Relaxed structures from a DFT study of these cases:
- bis(ethylcyclopentadienyl)ruthenium adsorbed on a full inhibitor layer of 1,3-dimethylimidazol-2-ylidene (bound by IMe + H* → C5H9N2*; 0.7 per nm²) on amorphous SiO2 with 4.1 OH per nm²
- the reaction O-H* + Ru(EtCp)2 → O-Ru(EtCp)* + EtCpH (Ru(EtCp)2 = bis(ethylcyclopentadienyl)ruthenium) at a full inhibitor layer of 1,3-dimethylimidazol-2-ylidene (bound by IMe + H* → C5H9N2*; 0.7 per nm²) on amorphous SiO2 with 4.1 OH per nm²

They can include metastable forms and reference structures, such as a clean host or a free molecule. Learned potentials proposed many of the starting structures, and made any amorphous part.

A slab (C19H38N2O60RuSi29), relaxed in r2SCAN+rVV10 with the first 34 atoms held:
149
Lattice="12.0481 0 0 -0.1842 12.0409 0 0 0 27.5" pbc="T T F"
H 6.495 8.504 6
H 1.397 2.37 6.221
H 5.891 4.253 6.189
H 11.44 11.547 6.235
O 0.269 11.591 6.618
O 0.771 2.226 6.933
O 8.161 3.645 7.092
H 10.633 4.226 7.212
Si 6.606 3.958 7.436
Si 6.571 8.685 7.449
Si 0.771 0.764 7.654
O 7.192 10.182 7.743
H 2.94 4.14 7.884
Si 9.444 3.98 8.027
O 5.941 2.668 8.148
O 7.549 7.546 8.092
O 5.076 8.57 8.086
O 2.237 0.405 8.21
O 6.488 5.182 8.481
O 9.145 0.083 8.704
O 11.695 0.874 8.784
O 9.067 5.368 8.81
O 3.884 10.753 8.875
O 9.703 2.679 8.951
Si 7.654 6.183 8.968
Si 7.948 10.878 9
Si 3.326 0.06 9.347
Si 10.2 1.178 9.301
Si 4.285 9.267 9.312
O 8.806 9.659 9.647
O 2.968 8.441 9.835
O 6.863 11.426 10.101
O 5.329 9.28 10.562
O 2.308 11.819 10.685
Si 3.026 4.291 9.33
O 3.032 5.887 9.461
O 4.47 1.163 9.661
Si 5.37 2.509 9.665
O 4.393 3.743 9.994
O 1.82 3.581 10.152
O 7.309 6.424 10.53
Si 2.851 7.018 10.566
O 6.546 2.606 10.785
O 10.368 1.109 10.901
O 1.398 6.782 11.248
Si 9.173 9.456 11.221
O 11.737 3.292 11.542
O 10.655 9.992 11.51
O 4.122 7.034 11.59
Si 1.302 3.314 11.665
O 8.99 7.944 11.716
Si 7.107 11.504 11.703
O 9.048 3.185 11.781
Si 10.462 2.376 11.917
Si 4.976 8.395 11.912
O 8.005 0.859 12.012
Si 7.62 2.427 11.989
Si 7.659 7.044 11.981
Si 1.991 0.28 12.132
O 8.139 10.337 12.11
O 1.946 1.916 12.232
O 0.317 11.783 12.354
O 6.407 7.972 12.503
O 1.713 4.581 12.63
Si 1.155 6.122 12.715
O 5.853 11.404 12.728
Si 11.397 10.587 12.811
O 4.005 9.266 12.868
O 7.925 5.976 13.139
O 11.7 6.153 13.3
O 2.732 11.614 13.271
O 10.752 1.849 13.406
O 0.205 9.34 13.39
O 7.069 2.733 13.474
O 1.963 7.177 13.679
O 10.338 11.259 13.855
Si 3.359 10.272 13.952
H 4.351 5.594 14.229
Si 1.146 8.436 14.355
H 7.924 10.32 14.352
Si 5.932 11.333 14.377
Si 10.298 0.729 14.474
Si 8.286 6.248 14.743
O 9.672 7.166 14.68
O 8.741 0.994 14.795
Si 11.152 6.547 14.818
O 7.087 10.284 14.832
Si 7.391 1.915 14.874
O 2.28 9.472 14.878
O 4.533 10.755 14.941
O 6.224 0.772 15.003
H 5.563 4.589 15.072
H 7.025 8.086 15.137
C 4.626 5.131 15.176
O 7.105 7.162 15.404
O 0.153 7.691 15.398
O 8.569 4.923 15.542
H 4.686 2.336 15.61
N 3.584 4.185 15.572
H 1.616 0.514 15.693
C 3.757 2.872 15.72
O 11.253 0.953 15.765
C 2.266 4.487 15.827
H 10.218 4.915 15.833
O 11.163 5.257 15.783
H 1.894 5.495 15.783
H 10.352 9.316 15.839
H 7.807 3.817 15.93
H 4.742 5.895 15.941
N 2.585 2.328 16.057
O 7.281 2.909 16.1
C 1.633 3.321 16.124
H 3.318 0.392 16.228
H 0.6 3.116 16.346
C 2.376 0.918 16.358
H 11.107 0.345 16.504
C 10.381 9.959 16.702
H 8.307 10.793 16.758
C 9.291 10.746 17.194
H 2.032 0.816 17.387
H 0.432 9.726 17.462
C 11.503 10.171 17.567
H 7.314 0.48 17.938
H 9.793 6.466 17.875
H 0.607 7.372 18.053
H 0.018 5.729 18.227
H 7.454 7.699 18.273
C 9.722 11.446 18.37
C 11.093 11.081 18.596
C 0.533 6.536 18.75
C 9.564 7.115 18.707
Ru 9.865 9.276 18.681
H 9.415 1.415 18.831
C 8.314 7.77 18.923
C 7.607 0.269 18.968
H 1.541 6.193 18.993
C 9.113 0.408 19.147
H 7.095 11.299 19.219
H 11.707 11.442 19.408
H 7.076 0.977 19.606
C 10.453 7.468 19.774
C 11.837 6.951 20.012
C 8.417 8.528 20.129
H 9.379 0.327 20.205
H 0.357 7.715 20.551
C 9.733 8.344 20.649
H 7.637 9.128 20.573
H 11.77 6.091 20.691
H 10.125 8.777 21.557

A slab (C19H38N2O60RuSi29), relaxed in r2SCAN+rVV10 with the first 34 atoms held:
149
Lattice="12.0481 0 0 -0.1842 12.0409 0 0 0 27.5" pbc="T T F"
H 6.495 8.504 6
H 1.397 2.37 6.221
H 5.891 4.253 6.189
H 11.44 11.547 6.235
O 0.269 11.591 6.618
O 0.771 2.226 6.933
O 8.161 3.645 7.092
H 10.633 4.226 7.212
Si 6.606 3.958 7.436
Si 6.571 8.685 7.449
Si 0.771 0.764 7.654
O 7.192 10.182 7.743
H 2.94 4.14 7.884
Si 9.444 3.98 8.027
O 5.941 2.668 8.148
O 7.549 7.546 8.092
O 5.076 8.57 8.086
O 2.237 0.405 8.21
O 6.488 5.182 8.481
O 9.145 0.083 8.704
O 11.695 0.874 8.784
O 9.067 5.368 8.81
O 3.884 10.753 8.875
O 9.703 2.679 8.951
Si 7.654 6.183 8.968
Si 7.948 10.878 9
Si 3.326 0.06 9.347
Si 10.2 1.178 9.301
Si 4.285 9.267 9.312
O 8.806 9.659 9.647
O 2.968 8.441 9.835
O 6.863 11.426 10.101
O 5.329 9.28 10.562
O 2.308 11.819 10.685
Si 3.025 4.292 9.33
O 3.027 5.888 9.46
O 4.468 1.164 9.661
Si 5.368 2.511 9.664
O 4.392 3.745 9.992
O 1.822 3.578 10.152
O 7.31 6.426 10.529
Si 2.85 7.019 10.567
O 6.543 2.607 10.782
O 10.362 1.105 10.9
O 1.397 6.785 11.249
Si 9.173 9.46 11.224
O 11.734 3.292 11.53
O 10.649 10.003 11.531
O 4.125 7.032 11.587
Si 1.298 3.314 11.664
O 8.991 7.948 11.717
Si 7.103 11.506 11.703
O 9.043 3.19 11.764
Si 10.455 2.382 11.905
Si 4.977 8.393 11.911
O 7.996 0.862 12.016
Si 7.616 2.433 11.986
Si 7.662 7.044 11.979
Si 1.991 0.277 12.133
O 8.137 10.341 12.114
O 1.941 1.914 12.234
O 0.317 11.783 12.365
O 6.41 7.971 12.504
O 1.703 4.582 12.628
Si 1.149 6.126 12.716
O 5.85 11.391 12.727
Si 11.395 10.593 12.835
O 4.007 9.261 12.87
O 7.932 5.97 13.131
O 11.691 6.158 13.296
O 2.733 11.607 13.27
O 10.737 1.857 13.394
O 0.198 9.344 13.416
O 7.075 2.75 13.47
O 1.957 7.179 13.68
O 10.353 11.271 13.897
Si 3.362 10.265 13.955
H 7.891 10.291 14.265
H 4.541 5.56 14.399
Si 1.14 8.432 14.372
Si 5.934 11.335 14.378
Si 10.292 0.756 14.481
Si 8.278 6.23 14.737
O 9.664 7.147 14.704
O 8.732 1.002 14.802
Si 11.15 6.539 14.821
O 7.112 10.311 14.837
Si 7.377 1.921 14.867
O 2.284 9.466 14.882
O 4.538 10.747 14.945
O 6.205 0.785 14.978
H 7.007 8.065 15.117
C 4.66 5.198 15.42
O 7.091 7.144 15.391
O 0.155 7.67 15.406
H 1.764 0.527 15.525
H 5.622 4.705 15.535
O 8.543 4.904 15.54
N 3.605 4.23 15.72
O 11.242 1.023 15.759
H 4.742 2.41 15.841
C 2.263 4.503 15.85
H 10.249 4.887 15.844
O 11.18 5.236 15.771
H 1.877 5.505 15.781
C 3.791 2.919 15.871
H 7.811 3.835 15.91
N 2.603 2.349 16.088
O 7.272 2.909 16.1
C 1.629 3.322 16.074
H 4.596 6.033 16.114
H 9.621 10.003 16.094
H 0.584 3.092 16.192
H 0.156 10.795 16.225
H 3.348 0.424 16.337
C 2.385 0.928 16.323
H 11.084 0.494 16.571
C 10.293 9.857 16.925
C 11.658 10.277 16.998
H 1.867 0.79 17.272
H 7.325 11.325 17.378
H 6.86 0.882 17.748
H 9.167 1.508 17.659
H 8.645 7.527 17.817
H 7.858 9.067 18.008
C 9.973 9.143 18.12
H 5.732 11.479 18.131
C 6.742 11.895 18.106
C 0.142 9.833 18.244
C 8.675 8.455 18.4
C 9.639 1.082 18.532
H 11.697 1.961 18.463
H 1.154 9.974 18.592
Ru 10.537 11.211 18.633
C 11.151 9.141 18.935
C 10.982 1.324 18.961
C 9.003 0.234 19.493
C 7.388 11.835 19.484
C 8.445 8.137 19.871
H 11.24 8.69 19.911
H 7.326 10.822 19.889
H 7.463 7.685 20.017
H 7.011 0.433 20.177
C 11.187 0.628 20.189
H 9.188 7.433 20.249
H 8.505 9.039 20.484
C 9.785 11.997 20.514
H 0.046 0.617 20.773
H 9.615 11.382 21.385

A slab (C19H38N2O60RuSi29), relaxed in r2SCAN+rVV10 with the first 34 atoms held:
149
Lattice="12.0481 0 0 -0.1842 12.0409 0 0 0 27.5" pbc="T T F"
H 6.495 8.504 6
H 1.397 2.37 6.221
H 5.891 4.253 6.189
H 11.44 11.547 6.235
O 0.269 11.591 6.618
O 0.771 2.226 6.933
O 8.161 3.645 7.092
H 10.633 4.226 7.212
Si 6.606 3.958 7.436
Si 6.571 8.685 7.449
Si 0.771 0.764 7.654
O 7.192 10.182 7.743
H 2.94 4.14 7.884
Si 9.444 3.98 8.027
O 5.941 2.668 8.148
O 7.549 7.546 8.092
O 5.076 8.57 8.086
O 2.237 0.405 8.21
O 6.488 5.182 8.481
O 9.145 0.083 8.704
O 11.695 0.874 8.784
O 9.067 5.368 8.81
O 3.884 10.753 8.875
O 9.703 2.679 8.951
Si 7.654 6.183 8.968
Si 7.948 10.878 9
Si 3.326 0.06 9.347
Si 10.2 1.178 9.301
Si 4.285 9.267 9.312
O 8.806 9.659 9.647
O 2.968 8.441 9.835
O 6.863 11.426 10.101
O 5.329 9.28 10.562
O 2.308 11.819 10.685
Si 3.026 4.293 9.331
O 3.026 5.889 9.464
O 4.468 1.164 9.661
Si 5.368 2.51 9.663
O 4.395 3.746 9.992
O 1.824 3.582 10.157
O 7.31 6.424 10.528
Si 2.85 7.02 10.571
O 6.548 2.605 10.777
O 10.368 1.106 10.901
Si 9.177 9.46 11.222
O 1.4 6.785 11.261
O 11.739 3.294 11.535
O 10.656 10 11.524
O 4.125 7.035 11.59
Si 1.303 3.317 11.669
O 8.997 7.946 11.71
Si 7.109 11.503 11.704
O 9.049 3.189 11.765
Si 10.462 2.381 11.907
Si 4.98 8.394 11.911
O 8.004 0.861 12.015
Si 7.622 2.431 11.98
Si 7.667 7.046 11.975
Si 1.994 0.279 12.135
O 8.142 10.339 12.11
O 1.944 1.915 12.235
O 0.32 11.785 12.371
O 6.414 7.972 12.499
O 1.706 4.582 12.638
Si 1.155 6.126 12.73
O 5.861 11.396 12.736
Si 11.394 10.594 12.83
O 4.014 9.263 12.873
O 7.942 5.976 13.13
O 11.7 6.155 13.32
O 2.742 11.612 13.268
O 10.746 1.856 13.397
O 0.194 9.348 13.418
O 7.076 2.751 13.461
O 1.96 7.186 13.69
O 10.334 11.269 13.879
Si 3.369 10.272 13.955
Si 1.144 8.443 14.375
H 7.963 10.391 14.421
Si 5.942 11.345 14.386
Si 10.298 0.753 14.481
H 4.601 5.778 14.587
Si 8.273 6.269 14.733
O 9.668 7.172 14.696
O 8.74 1.019 14.812
Si 11.151 6.558 14.835
Si 7.378 1.937 14.863
O 2.287 9.478 14.881
O 7.111 10.322 14.869
O 4.546 10.751 14.945
O 6.213 0.794 14.991
H 7.013 8.122 15.057
O 7.084 7.205 15.349
O 0.158 7.69 15.417
H 1.767 0.693 15.625
O 8.517 4.96 15.57
C 4.678 5.415 15.612
O 11.262 0.98 15.757
H 5.65 4.958 15.772
O 11.163 5.273 15.809
H 7.802 3.876 15.898
N 3.646 4.408 15.853
C 2.291 4.629 15.936
H 10.229 4.937 15.893
H 1.869 5.618 15.88
H 4.852 2.638 15.973
C 3.877 3.101 15.971
H 10.117 9.923 15.995
H 3.474 0.552 16.133
N 2.703 2.482 16.117
O 7.269 2.94 16.082
C 1.693 3.418 16.096
H 0.654 3.146 16.172
C 2.526 1.051 16.317
H 4.548 6.244 16.303
H 11.048 0.491 16.582
H 0.455 10.98 16.694
C 10.585 9.854 16.965
H 2.192 0.863 17.338
H 9.167 1.519 17.338
C 11.848 10.414 17.337
H 7.138 11.446 17.33
H 8.09 8.78 17.41
H 9.046 7.331 17.555
C 8.826 8.285 18.049
H 6.313 1.57 18.097
C 10.076 9.103 18.066
H 5.14 0.241 18.181
C 9.372 1.045 18.285
C 7.02 11.657 18.397
C 6.073 0.629 18.596
C 0.074 10.02 18.679
Ru 10.285 11.214 18.656
C 8.508 0.11 18.936
H 11.283 2.01 18.941
H 6.765 10.707 18.875
C 10.481 1.317 19.143
C 11.03 9.219 19.128
H 0.956 10.267 19.249
H 7.308 7.441 19.332
C 8.235 8.009 19.424
H 5.914 0.835 19.657
H 8.919 7.423 20.041
H 8.02 8.939 19.953
H 10.939 8.772 20.106
C 8.906 11.861 20.211
C 10.306 0.558 20.338
H 8.493 11.191 20.951
H 10.965 0.554 21.192

A slab (C5H20N2O60Si29), relaxed in r2SCAN+rVV10 with the first 34 atoms held:
116
Lattice="12.0481 0 0 -0.1842 12.0409 0 0 0 25" pbc="T T F"
H 6.495 8.504 6
H 1.397 2.37 6.221
H 5.891 4.253 6.189
H 11.44 11.547 6.235
O 0.269 11.591 6.618
O 0.771 2.226 6.933
O 8.161 3.645 7.092
H 10.633 4.226 7.212
Si 6.606 3.958 7.436
Si 6.571 8.685 7.449
Si 0.771 0.764 7.654
O 7.192 10.182 7.744
H 2.94 4.14 7.884
Si 9.444 3.98 8.027
O 5.941 2.668 8.148
O 7.549 7.546 8.092
O 5.076 8.57 8.086
O 2.237 0.405 8.21
O 6.488 5.182 8.481
O 9.145 0.083 8.704
O 11.695 0.874 8.784
O 9.067 5.368 8.81
O 3.884 10.753 8.875
O 9.703 2.679 8.951
Si 7.654 6.183 8.968
Si 7.948 10.878 9.001
Si 3.326 0.06 9.347
Si 10.2 1.178 9.301
Si 4.285 9.267 9.312
O 8.806 9.659 9.647
O 2.968 8.441 9.835
O 6.863 11.426 10.101
O 5.329 9.28 10.562
O 2.308 11.819 10.685
Si 3.021 4.291 9.332
O 3.02 5.887 9.466
O 4.469 1.163 9.661
Si 5.368 2.511 9.663
O 4.39 3.743 9.992
O 1.817 3.578 10.156
O 7.309 6.427 10.527
Si 2.853 7.02 10.573
O 6.551 2.61 10.774
O 10.367 1.103 10.901
Si 9.176 9.46 11.222
O 1.407 6.791 11.269
O 10.655 10.004 11.517
O 11.74 3.281 11.559
O 4.131 7.033 11.586
Si 1.306 3.313 11.673
O 8.996 7.946 11.71
Si 7.107 11.5 11.706
O 9.052 3.181 11.782
Si 10.462 2.366 11.919
Si 4.981 8.394 11.912
O 7.999 0.86 12.012
Si 7.618 2.43 11.982
Si 7.665 7.047 11.976
Si 1.997 0.28 12.134
O 8.147 10.343 12.112
O 1.954 1.915 12.238
O 0.319 11.792 12.36
O 6.415 7.976 12.501
O 1.712 4.581 12.636
Si 1.163 6.125 12.734
O 5.862 11.39 12.739
Si 11.411 10.585 12.817
O 4.007 9.26 12.869
O 7.935 5.97 13.124
O 11.706 6.161 13.315
O 2.739 11.609 13.267
O 10.742 1.822 13.408
O 0.23 9.337 13.368
O 7.059 2.747 13.459
O 1.968 7.172 13.707
O 10.373 11.248 13.897
Si 3.365 10.269 13.953
Si 1.149 8.442 14.363
Si 5.936 11.339 14.391
Si 10.263 0.714 14.477
H 7.956 10.368 14.458
H 4.64 5.753 14.594
Si 8.284 6.243 14.729
O 9.665 7.163 14.683
O 8.711 0.997 14.791
Si 11.151 6.567 14.828
Si 7.359 1.931 14.86
O 2.284 9.478 14.881
O 7.094 10.316 14.885
O 4.537 10.749 14.943
O 6.191 0.794 14.987
H 7.04 8.087 15.143
O 7.095 7.153 15.377
O 0.137 7.724 15.405
O 8.56 4.914 15.527
H 1.699 0.665 15.63
C 4.732 5.337 15.596
H 5.692 4.839 15.708
O 11.142 0.873 15.839
N 3.676 4.35 15.816
O 11.18 5.279 15.8
H 1.928 5.601 15.846
H 4.837 2.55 15.935
C 3.874 3.038 15.93
H 7.827 3.856 15.885
C 2.327 4.603 15.901
H 10.242 4.942 15.873
H 3.417 0.499 16.084
N 2.687 2.445 16.075
O 7.28 2.93 16.082
H 0.656 3.169 16.137
C 1.703 3.406 16.059
C 2.485 1.019 16.293
H 4.65 6.13 16.334
H 10.666 1.237 16.589
H 2.186 0.846 17.325

A slab (C5H20N2O60Si29), relaxed in r2SCAN+rVV10 with the first 34 atoms held:
116
Lattice="12.0481 0 0 -0.1842 12.0409 0 0 0 25" pbc="T T F"
H 6.495 8.504 6
H 1.397 2.37 6.221
H 5.891 4.253 6.189
H 11.44 11.547 6.235
O 0.269 11.591 6.618
O 0.771 2.226 6.933
O 8.161 3.645 7.092
H 10.633 4.226 7.212
Si 6.606 3.958 7.436
Si 6.571 8.685 7.449
Si 0.771 0.764 7.654
O 7.192 10.182 7.744
H 2.94 4.14 7.884
Si 9.444 3.98 8.027
O 5.941 2.668 8.148
O 7.549 7.546 8.092
O 5.076 8.57 8.086
O 2.237 0.405 8.21
O 6.488 5.182 8.481
O 9.145 0.083 8.704
O 11.695 0.874 8.784
O 9.067 5.368 8.81
O 3.884 10.753 8.875
O 9.703 2.679 8.951
Si 7.654 6.183 8.968
Si 7.948 10.878 9.001
Si 3.326 0.06 9.347
Si 10.2 1.178 9.301
Si 4.285 9.267 9.312
O 8.806 9.659 9.647
O 2.968 8.441 9.835
O 6.863 11.426 10.101
O 5.329 9.28 10.562
O 2.308 11.819 10.685
Si 3.02 4.294 9.331
O 3.025 5.89 9.468
O 4.47 1.164 9.661
Si 5.367 2.512 9.665
O 4.386 3.743 9.994
O 1.811 3.592 10.154
O 7.307 6.418 10.532
Si 2.846 7.022 10.573
O 6.539 2.618 10.788
O 10.371 1.103 10.899
Si 9.179 9.459 11.221
O 1.402 6.788 11.272
O 10.665 9.984 11.517
O 11.738 3.288 11.558
O 4.121 7.037 11.596
Si 1.302 3.316 11.669
O 8.993 7.942 11.704
Si 7.114 11.499 11.707
O 9.053 3.189 11.757
Si 10.459 2.371 11.913
Si 4.976 8.401 11.91
O 8.006 0.861 11.994
Si 7.628 2.429 11.977
Si 7.661 7.051 11.975
Si 1.99 0.286 12.13
O 8.152 10.342 12.108
O 1.957 1.92 12.222
O 0.309 11.802 12.339
O 6.407 7.977 12.498
O 1.712 4.58 12.639
Si 1.16 6.122 12.738
Si 11.425 10.581 12.807
O 5.874 11.394 12.751
O 4.009 9.261 12.878
O 7.92 5.998 13.152
O 11.713 6.161 13.334
O 0.282 9.352 13.345
O 2.726 11.609 13.265
O 10.719 1.831 13.403
O 7.11 2.74 13.471
H 4.13 5.304 13.72
O 1.977 7.169 13.706
O 10.388 11.221 13.895
Si 3.368 10.288 13.953
H 5.684 4.518 14.092
Si 1.162 8.447 14.359
Si 5.943 11.361 14.405
Si 10.3 0.694 14.47
C 4.681 4.729 14.459
H 4.161 3.794 14.663
Si 8.285 6.342 14.743
O 9.689 7.211 14.663
H 8.003 10.527 14.69
O 8.732 0.927 14.771
Si 11.162 6.588 14.843
Si 7.413 1.909 14.87
O 2.32 9.454 14.893
O 7.089 10.324 14.92
O 4.55 10.745 14.943
O 6.218 0.807 15.001
H 3.889 7.355 15.049
H 7.144 8.273 15.034
O 7.149 7.356 15.341
O 0.145 7.754 15.404
O 8.487 5.048 15.609
N 4.777 5.514 15.683
O 11.216 0.801 15.799
O 11.152 5.323 15.836
C 4.386 6.779 15.81
H 7.891 3.885 15.879
H 10.213 5.017 15.936
O 7.435 2.917 16.085
H 11.195 1.632 16.28
C 5.395 5.117 16.845
H 5.849 4.143 16.933
N 4.715 7.203 17.029
H 3.78 9.062 16.969
H 5.524 9.105 17.302
C 4.592 8.574 17.499
C 5.357 6.181 17.688
H 4.383 8.563 18.566
H 5.749 6.308 18.68

A slab (C19H38N2O60RuSi29), relaxed in r2SCAN+rVV10 with the first 34 atoms held:
149
Lattice="12.0481 0 0 -0.1842 12.0409 0 0 0 27.5" pbc="T T F"
H 6.495 8.504 6
H 1.397 2.37 6.221
H 5.891 4.253 6.189
H 11.44 11.547 6.235
O 0.269 11.591 6.618
O 0.771 2.226 6.933
O 8.161 3.645 7.092
H 10.633 4.226 7.212
Si 6.606 3.958 7.436
Si 6.571 8.685 7.449
Si 0.771 0.764 7.654
O 7.192 10.182 7.743
H 2.94 4.14 7.884
Si 9.444 3.98 8.027
O 5.941 2.668 8.148
O 7.549 7.546 8.092
O 5.076 8.57 8.086
O 2.237 0.405 8.21
O 6.488 5.182 8.481
O 9.145 0.083 8.704
O 11.695 0.874 8.784
O 9.067 5.368 8.81
O 3.884 10.753 8.875
O 9.703 2.679 8.951
Si 7.654 6.183 8.968
Si 7.948 10.878 9
Si 3.326 0.06 9.347
Si 10.2 1.178 9.301
Si 4.285 9.267 9.312
O 8.806 9.659 9.647
O 2.968 8.441 9.835
O 6.863 11.426 10.101
O 5.329 9.28 10.562
O 2.308 11.819 10.685
Si 3.024 4.295 9.332
O 3.017 5.89 9.478
O 4.469 1.164 9.662
Si 5.372 2.511 9.666
O 4.391 3.744 9.994
O 1.816 3.593 10.158
O 7.304 6.419 10.531
Si 2.843 7.026 10.579
O 6.547 2.614 10.787
O 10.367 1.093 10.9
Si 9.185 9.453 11.217
O 1.395 6.805 11.279
O 11.735 3.275 11.55
O 10.674 9.975 11.494
O 4.117 7.04 11.602
Si 1.295 3.317 11.666
O 8.996 7.936 11.703
Si 7.117 11.491 11.705
O 9.065 3.173 11.766
Si 10.467 2.345 11.936
Si 4.978 8.4 11.91
O 7.995 0.854 12.012
Si 7.635 2.426 11.98
Si 7.661 7.05 11.975
Si 1.985 0.29 12.125
O 8.15 10.329 12.101
O 1.961 1.927 12.23
O 0.307 11.811 12.339
O 6.41 7.979 12.499
O 1.682 4.594 12.641
Si 1.136 6.14 12.741
O 5.869 11.37 12.739
Si 11.395 10.603 12.797
O 4.008 9.261 12.88
O 7.911 5.991 13.15
O 11.687 6.184 13.342
O 0.268 9.379 13.344
O 2.727 11.615 13.264
O 10.757 1.829 13.423
O 7.117 2.755 13.471
O 1.949 7.184 13.72
O 10.318 11.234 13.828
Si 3.372 10.292 13.948
H 3.687 4.644 14.101
H 5.425 4.226 14.172
Si 1.141 8.479 14.357
Si 5.955 11.35 14.388
Si 10.364 0.699 14.54
H 8.007 10.475 14.612
C 4.495 4.289 14.736
Si 8.256 6.323 14.744
O 9.643 7.231 14.669
O 8.773 0.982 14.799
H 0.74 3.349 14.796
Si 11.126 6.635 14.841
Si 7.437 1.912 14.859
O 2.313 9.474 14.894
O 7.1 10.314 14.906
O 4.552 10.758 14.941
O 6.244 0.799 14.97
H 7.07 8.214 15.02
H 1.855 0.891 15.116
H 4.241 3.307 15.131
H 3.739 6.979 15.06
O 7.09 7.305 15.348
O 0.114 7.795 15.404
O 8.489 5.033 15.612
C 1.237 2.978 15.676
O 11.27 0.679 15.812
C 1.857 1.687 15.845
N 4.668 5.215 15.848
H 7.824 3.869 15.885
H 10.201 5.033 15.927
O 11.129 5.39 15.863
C 4.28 6.489 15.855
O 7.358 2.92 16.083
H 3.759 8.9 16.77
C 1.377 3.668 16.908
H 5.076 1.045 17.023
C 5.339 4.945 17.016
N 4.667 7.041 17.005
H 0.121 10.633 17.034
H 0.99 4.654 17.111
H 5.512 8.946 17.06
H 2.842 11.593 17.064
H 9.49 0.39 17.227
C 2.368 1.561 17.155
Ru 0.145 1.893 17.24
H 5.8 3.985 17.18
H 10.475 10.214 17.167
H 9.475 3.06 17.295
C 4.576 8.455 17.33
C 3.122 0.409 17.736
C 5.342 6.096 17.738
C 11.415 10.243 17.719
C 2.044 2.794 17.826
C 10.109 2.387 17.855
C 4.599 0.744 17.955
H 11.676 9.22 17.993
C 9.772 0.937 18.122
H 4.958 11.921 18.344
H 4.39 8.561 18.397
H 2.665 0.118 18.687
C 11.113 0.506 18.69
H 4.711 1.559 18.674
H 5.786 6.331 18.689
C 11.067 2.811 18.805
H 8.96 0.825 18.862
H 2.289 3.027 18.852
C 11.313 11.128 18.96
H 11.31 3.83 19.068
C 11.695 1.627 19.322
H 0.218 11.115 19.499
H 10.569 10.697 19.646
H 0.455 1.599 20.04

A slab (C12H28N2O60RuSi29), relaxed in r2SCAN+rVV10 with the first 34 atoms held:
132
Lattice="12.0481 0 0 -0.1842 12.0409 0 0 0 27.5" pbc="T T F"
H 6.495 8.504 6
H 1.397 2.37 6.221
H 5.891 4.253 6.189
H 11.44 11.547 6.235
O 0.269 11.591 6.618
O 0.771 2.226 6.933
O 8.161 3.645 7.092
H 10.633 4.226 7.212
Si 6.606 3.958 7.436
Si 6.571 8.685 7.449
Si 0.771 0.764 7.654
O 7.192 10.182 7.743
H 2.94 4.14 7.884
Si 9.444 3.98 8.027
O 5.941 2.668 8.148
O 7.549 7.546 8.092
O 5.076 8.57 8.086
O 2.237 0.405 8.21
O 6.488 5.182 8.481
O 9.145 0.083 8.704
O 11.695 0.874 8.784
O 9.067 5.368 8.81
O 3.884 10.753 8.875
O 9.703 2.679 8.951
Si 7.654 6.183 8.968
Si 7.948 10.878 9
Si 3.326 0.06 9.347
Si 10.2 1.178 9.301
Si 4.285 9.267 9.312
O 8.806 9.659 9.647
O 2.968 8.441 9.835
O 6.863 11.426 10.101
O 5.329 9.28 10.562
O 2.308 11.819 10.685
Si 3.023 4.292 9.331
O 3.024 5.888 9.469
O 4.469 1.164 9.661
Si 5.371 2.51 9.667
O 4.389 3.743 9.995
O 1.814 3.59 10.153
O 7.307 6.419 10.532
Si 2.844 7.022 10.571
O 6.541 2.612 10.792
O 10.368 1.096 10.898
Si 9.183 9.457 11.219
O 1.394 6.794 11.263
O 10.668 9.985 11.509
O 11.736 3.276 11.551
O 4.118 7.036 11.596
Si 1.297 3.314 11.665
O 8.997 7.939 11.703
Si 7.115 11.492 11.707
O 9.056 3.18 11.756
Si 10.459 2.357 11.922
Si 4.978 8.398 11.908
O 8.003 0.853 12.003
Si 7.633 2.422 11.982
Si 7.665 7.049 11.976
Si 1.989 0.288 12.13
O 8.149 10.332 12.105
O 1.963 1.925 12.229
O 0.311 11.805 12.342
O 6.407 7.971 12.498
O 1.696 4.589 12.632
Si 1.143 6.134 12.728
O 5.872 11.378 12.746
Si 11.41 10.594 12.807
O 4.008 9.256 12.878
O 7.922 5.993 13.151
O 11.697 6.173 13.328
O 0.271 9.364 13.347
O 2.735 11.615 13.263
O 10.724 1.826 13.408
O 7.12 2.737 13.476
H 4.124 5.225 13.64
O 1.962 7.178 13.698
Si 3.37 10.287 13.947
O 10.358 11.229 13.873
H 5.785 4.677 13.986
C 4.762 4.716 14.357
Si 1.151 8.458 14.355
Si 5.952 11.348 14.398
Si 10.321 0.703 14.506
H 4.398 3.705 14.527
Si 8.281 6.316 14.749
O 9.673 7.211 14.674
H 8.008 10.501 14.665
O 8.744 0.938 14.798
Si 11.15 6.6 14.841
Si 7.421 1.904 14.875
H 1.627 3.718 14.873
O 2.317 9.46 14.889
O 7.095 10.312 14.914
O 4.552 10.741 14.941
O 6.222 0.798 14.986
H 3.931 7.322 14.962
H 3.16 1.474 15.058
H 7.123 8.229 15.059
O 7.127 7.309 15.355
O 0.136 7.764 15.402
O 8.502 5.014 15.595
N 4.736 5.451 15.615
C 4.356 6.719 15.745
O 11.219 0.839 15.819
C 1.896 3.198 15.78
O 11.167 5.337 15.837
C 2.705 2.013 15.878
H 7.856 3.852 15.906
H 10.241 4.983 15.92
O 7.375 2.908 16.097
Ru 0.758 1.644 16.559
C 5.249 5.011 16.811
H 5.676 4.025 16.909
H 3.708 8.986 16.893
N 4.59 7.104 16.998
H 3.406 11.726 17.047
C 1.47 3.543 17.108
C 2.777 1.627 17.259
H 0.794 4.35 17.348
H 5.508 1.283 17.423
H 5.404 8.977 17.426
C 4.444 8.463 17.496
C 5.158 6.052 17.679
C 3.529 0.464 17.812
C 2.021 2.581 18.006
C 4.939 0.867 18.255
H 4.111 8.429 18.531
H 5.488 0.003 18.638
H 2.974 0.046 18.659
H 5.456 6.14 18.708
H 4.898 1.616 19.048
H 1.834 2.529 19.069
